Relaxed structures: C2/m NbSb2(10-1) on P6/mmm TaB2(0001)

3 cells of NbSb2(10-1) on 12 of TaB2(0001), with [101] along [1-210]; the film is strained by −2.1% and −2.7% in the plane and +1.8% along its normal. The learned potential PET-MAD placed the film on the substrate, for up to three pairs of terminations. DFT then relaxed up to 6 Å on each side of the interface, with the rest of the substrate held and the rest of the film rigid, and the same atoms of each slab alone.

The interface (96 B, 18 Nb, 36 Sb and 48 Ta atoms), relaxed in r2SCAN+rVV10:
198
Lattice="-4.623 -8.0072 0 9.2459 -5.3381 0 0 0 38.4" pbc="T T F"
B 4.625 -11.568 6.913
B 1.542 -9.789 6.913
B 4.624 -9.789 6.913
B 0.002 -8.899 6.913
B 3.084 -8.899 6.913
B 6.166 -8.899 6.913
B -3.081 -7.12 6.913
B 0.001 -7.12 6.913
B 3.083 -7.12 6.913
B 6.165 -7.12 6.913
B -1.539 -6.23 6.913
B 1.543 -6.23 6.913
B 4.625 -6.23 6.913
B 7.707 -6.23 6.913
B -1.54 -4.451 6.913
B 1.542 -4.451 6.913
B 4.624 -4.451 6.913
B 7.706 -4.451 6.913
B 0.002 -3.561 6.913
B 3.084 -3.561 6.913
B 6.166 -3.561 6.913
B 0.001 -1.782 6.913
B 3.083 -1.782 6.913
B 1.543 -0.891 6.913
Ta 3.082 -10.679 8.541
Ta -1.541 -8.009 8.541
Ta 1.541 -8.009 8.541
Ta 4.623 -8.009 8.541
Ta -3.082 -5.34 8.541
Ta 0 -5.34 8.541
Ta 3.082 -5.34 8.541
Ta 6.164 -5.34 8.541
Ta -1.541 -2.671 8.541
Ta 1.541 -2.671 8.541
Ta 4.623 -2.671 8.541
Ta 0 -0.002 8.541
B 4.623 -11.566 10.177
B 1.54 -9.787 10.177
B 4.622 -9.787 10.177
B 0 -8.897 10.177
B 3.082 -8.897 10.177
B 6.164 -8.897 10.177
B -3.083 -7.118 10.177
B -0.001 -7.118 10.177
B 3.081 -7.118 10.177
B 6.163 -7.118 10.177
B -1.541 -6.228 10.177
B 1.541 -6.228 10.177
B 4.623 -6.228 10.177
B 7.705 -6.228 10.177
B -1.542 -4.449 10.177
B 1.54 -4.449 10.177
B 4.622 -4.449 10.177
B 7.704 -4.449 10.177
B 0 -3.559 10.177
B 3.082 -3.559 10.177
B 6.164 -3.559 10.177
B -0.001 -1.78 10.177
B 3.081 -1.779 10.177
B 1.541 -0.89 10.177
Ta 3.082 -10.676 11.819
Ta -1.541 -8.007 11.819
Ta 1.541 -8.007 11.819
Ta 4.623 -8.007 11.819
Ta -3.082 -5.338 11.819
Ta 0 -5.338 11.819
Ta 3.082 -5.338 11.819
Ta 6.164 -5.338 11.819
Ta -1.541 -2.669 11.819
Ta 1.541 -2.669 11.819
Ta 4.623 -2.669 11.819
Ta 0 0 11.819
B 4.623 -11.566 13.474
B 1.541 -9.787 13.474
B 4.623 -9.787 13.474
B 0 -8.897 13.474
B 3.082 -8.897 13.474
B 6.164 -8.897 13.474
B -3.082 -7.118 13.474
B 0 -7.117 13.474
B 3.082 -7.117 13.474
B 6.164 -7.118 13.474
B -1.541 -6.228 13.474
B 1.541 -6.228 13.474
B 4.623 -6.228 13.474
B 7.705 -6.228 13.474
B -1.541 -4.448 13.474
B 1.541 -4.448 13.474
B 4.623 -4.448 13.474
B 7.705 -4.448 13.474
B 0 -3.559 13.474
B 3.082 -3.559 13.474
B 6.164 -3.559 13.474
B 0 -1.779 13.474
B 3.082 -1.779 13.474
B 1.541 -0.89 13.474
Ta 3.083 -10.681 15.132
Ta 6.159 -10.681 15.143
Ta -1.543 -8.004 15.123
Ta 1.541 -8.002 15.116
Ta 4.633 -8.01 15.13
Ta -0.015 -5.327 15.119
Ta 3.083 -5.338 15.104
Ta 6.166 -5.34 15.124
Ta 9.238 -5.336 15.133
Ta -1.536 -2.666 15.146
Ta 1.538 -2.668 15.11
Ta 4.631 -2.673 15.119
B 3.105 -7.115 16.741
B 1.518 -6.194 16.739
B 3.097 -1.8 16.744
B 4.614 -11.567 16.811
B 1.541 -9.787 16.773
B 4.624 -9.795 16.798
B 0.006 -8.899 16.763
B 3.089 -8.899 16.788
B 6.178 -8.895 16.818
B -3.082 -7.12 16.797
B -0.011 -7.095 16.777
B 6.174 -7.112 16.81
B -1.536 -6.221 16.788
B 4.628 -6.224 16.784
B 7.693 -6.222 16.821
B 4.613 -4.458 16.782
B 7.694 -4.451 16.814
B -1.535 -4.438 16.814
B 1.53 -4.437 16.778
B 3.08 -3.574 16.765
B 6.142 -3.561 16.786
B -0.002 -3.55 16.804
B -0.003 -1.78 16.808
B 1.535 -0.894 16.773
Ta 1.572 -7.927 18.222
Ta 3.054 -10.685 18.327
Ta -4.622 -8.004 18.297
Ta -1.547 -8.049 18.259
Ta 4.621 -7.995 18.344
Ta 3.026 -5.406 18.306
Ta 1.575 -2.655 18.299
Ta 4.601 -2.688 18.338
Ta -3.069 -5.337 18.351
Ta 0.006 -5.31 18.403
Ta 6.138 -5.34 18.372
Ta -1.522 -2.657 18.419
Sb 1.153 -9.195 20.486
Sb -1.467 -6.53 20.527
Sb 4.596 -9.836 20.558
Sb 3.899 -4.242 20.634
Sb 0.457 -3.041 20.74
Nb 3.578 -7.044 20.849
Sb 6.477 -6.701 20.766
Nb 1.128 -5.737 21.385
Nb -2.008 -3.951 21.595
Nb 2.716 -10.016 22.526
Nb -0.483 -8.209 22.497
Nb -3.524 -6.398 22.463
Sb 7.729 -4.797 22.783
Sb 1.535 -1.187 22.816
Sb 4.691 -2.93 23.029
Sb 2.064 -7.536 23.563
Sb -1.046 -5.748 23.695
Sb 5.144 -9.364 23.772
Sb 4.846 -6.191 24.291
Sb 1.774 -4.424 24.266
Sb -1.313 -2.65 24.279
Sb 2.197 -10.872 25.139
Sb -0.939 -9.045 25.124
Sb -3.995 -7.282 25.084
Nb 1.12 -1.973 25.648
Nb 7.3 -5.541 25.652
Nb 4.207 -3.758 25.699
Nb 5.798 -8.131 26.303
Nb 2.716 -6.351 26.303
Nb -0.365 -4.572 26.303
Sb 3.227 -9.027 26.923
Sb 0.145 -7.247 26.923
Sb -2.937 -5.468 26.923
Sb 5.145 -5.695 27.628
Sb 2.063 -3.916 27.628
Sb -1.019 -2.136 27.628
Sb 3.375 -12.313 28.24
Sb 0.293 -10.534 28.24
Sb -2.789 -8.754 28.24
Sb 5.366 -8.872 29.233
Sb 2.284 -7.092 29.233
Sb -0.798 -5.313 29.233
Nb 2.707 -9.915 29.587
Nb -0.375 -8.135 29.587
Nb -3.457 -6.356 29.587
Nb 5.849 -4.464 30.126
Nb 2.767 -2.685 30.126
Nb -0.315 -0.905 30.126
Sb 6.411 -7.058 31.16
Sb 3.329 -5.278 31.16
Sb 0.247 -3.499 31.16
Sb 3.69 -11.773 31.619
Sb 0.608 -9.994 31.619
Sb -2.474 -8.214 31.619

The strained slab of C2/m NbSb2(10-1) alone (18 Nb and 36 Sb atoms), relaxed in r2SCAN+rVV10:
54
Lattice="-4.623 -8.0072 0 9.2459 -5.3381 0 0 0 25.6" pbc="T T F"
Sb 4.751 -9.887 7.231
Sb 1.669 -8.108 7.231
Sb -1.413 -6.328 7.231
Sb 6.668 -6.568 7.689
Sb 3.586 -4.789 7.689
Sb 0.504 -3.01 7.689
Nb 4.128 -7.408 8.596
Nb 1.046 -5.628 8.596
Nb -2.036 -3.849 8.596
Nb 2.636 -9.992 9.164
Nb -0.446 -8.212 9.164
Nb -3.528 -6.433 9.164
Sb 7.707 -4.766 9.609
Sb 4.625 -2.987 9.609
Sb 1.543 -1.208 9.609
Sb 5.07 -9.334 10.516
Sb 1.988 -7.555 10.516
Sb -1.094 -5.776 10.516
Sb 4.837 -6.181 11.138
Sb 1.755 -4.401 11.138
Sb -1.327 -2.622 11.138
Sb 2.17 -10.799 11.871
Sb -0.912 -9.02 11.871
Sb -3.994 -7.24 11.871
Nb 7.29 -5.49 12.442
Nb 4.208 -3.71 12.442
Nb 1.126 -1.931 12.442
Nb 5.782 -8.107 13.111
Nb 2.7 -6.328 13.111
Nb -0.382 -4.548 13.111
Sb 3.21 -9.003 13.732
Sb 0.128 -7.223 13.732
Sb -2.954 -5.444 13.732
Sb 5.128 -5.671 14.436
Sb 2.046 -3.892 14.436
Sb -1.036 -2.112 14.436
Sb 3.358 -12.289 15.048
Sb 0.276 -10.51 15.048
Sb -2.806 -8.73 15.048
Sb 5.349 -8.848 16.041
Sb 2.267 -7.069 16.041
Sb -0.815 -5.289 16.041
Nb 2.69 -9.891 16.395
Nb -0.392 -8.111 16.395
Nb -3.474 -6.332 16.395
Nb 5.832 -4.44 16.935
Nb 2.751 -2.661 16.935
Nb -0.331 -0.882 16.935
Sb 6.394 -7.034 17.969
Sb 3.312 -5.255 17.969
Sb 0.23 -3.475 17.969
Sb 3.673 -11.749 18.427
Sb 0.591 -9.97 18.427
Sb -2.491 -8.191 18.427
